Relaxed structures: In0.125Ga0.875As/In0.1875Al0.375Ga0.4375As on InP(001)

Each layer is strained to the substrate's lattice, and an alloy is one quasirandom cell.

A superlattice of the two layers (Al7As48Ga32In9), relaxed in r2SCAN:
96
Lattice="8.3226 0 0 0 8.3226 0 0 0 33.3774" pbc="T T T"
Ga 0.02 4.187 0.642
In 0.022 8.309 0.642
Ga 4.145 4.181 0.707
Ga 4.14 8.303 0.709
As 6.258 4.261 1.997
As 2.069 4.165 2.085
As 6.163 8.226 2.073
As 2.158 0.003 2.162
Ga 2.092 2.099 3.492
In 6.237 2.101 3.473
Ga 2.09 6.23 3.487
Ga 6.235 6.227 3.478
As 0.001 6.244 4.846
As 0.092 2.081 4.92
As 4.075 2.092 4.935
As 4.163 6.228 4.861
Ga 0.019 4.176 6.239
Ga 4.148 4.175 6.243
Ga 0.018 8.309 6.244
Ga 4.148 8.308 6.247
As 6.248 0.003 7.596
As 2.092 4.175 7.599
As 6.236 4.161 7.572
As 2.079 8.312 7.622
Ga 6.234 6.228 8.944
Ga 2.092 2.097 8.959
Ga 6.235 2.097 8.953
Ga 2.091 6.229 8.953
As 4.165 2.079 10.338
As 0.001 2.167 10.294
As 0.012 6.161 10.268
As 4.152 6.245 10.311
Ga 0.021 4.181 11.713
Ga 4.153 4.179 11.68
Ga 4.15 8.307 11.695
In 0.022 8.311 11.752
As 6.226 4.249 13.022
As 2.113 4.161 13.098
As 6.123 8.232 13.124
As 2.211 0.004 13.197
Ga 2.153 2.107 14.52
In 6.188 2.108 14.526
Ga 2.14 6.219 14.506
Ga 6.182 6.213 14.502
As 8.321 6.237 15.754
As 0.109 2.084 15.851
As 4.16 6.207 15.971
As 4.07 2.11 16.065
Ga 4.14 8.298 17.348
In 0.021 4.189 17.367
Ga 4.136 4.182 17.426
In 0.021 8.293 17.356
As 6.16 4.163 18.832
As 2.19 8.3 18.833
As 6.135 8.318 18.783
As 2.159 4.18 18.884
Al 2.122 2.062 20.174
Ga 6.187 2.063 20.163
Ga 2.128 6.258 20.214
Ga 6.189 6.256 20.169
As 8.316 1.979 21.453
As 8.31 6.335 21.474
As 4.158 2.078 21.586
As 4.17 6.242 21.607
Al 4.164 0.003 22.942
Al 8.315 0 22.92
Ga 4.165 4.158 22.946
In 8.319 4.154 22.933
As 2.087 0 24.288
As 6.231 0.003 24.292
As 2.187 4.159 24.392
As 6.136 4.154 24.392
Al 2.124 2.055 25.686
Al 6.196 2.053 25.691
Al 2.119 6.265 25.682
Ga 6.19 6.263 25.685
As 8.321 2.077 26.922
As 8.319 6.244 26.934
As 4.161 2.048 27.111
As 4.156 6.272 27.118
Ga 4.163 0.002 28.531
In 8.319 0.003 28.501
Ga 4.163 4.158 28.453
In 8.318 4.157 28.49
As 2.198 4.148 29.917
As 6.122 4.158 29.928
As 2.17 0.01 29.975
As 6.151 0.004 29.985
Al 2.13 2.103 31.309
Ga 6.179 2.104 31.317
Ga 2.133 6.218 31.261
Ga 6.18 6.22 31.302
As 0.017 6.148 32.54
As 8.322 2.184 32.58
As 4.152 2.083 32.748
As 4.133 6.239 32.708
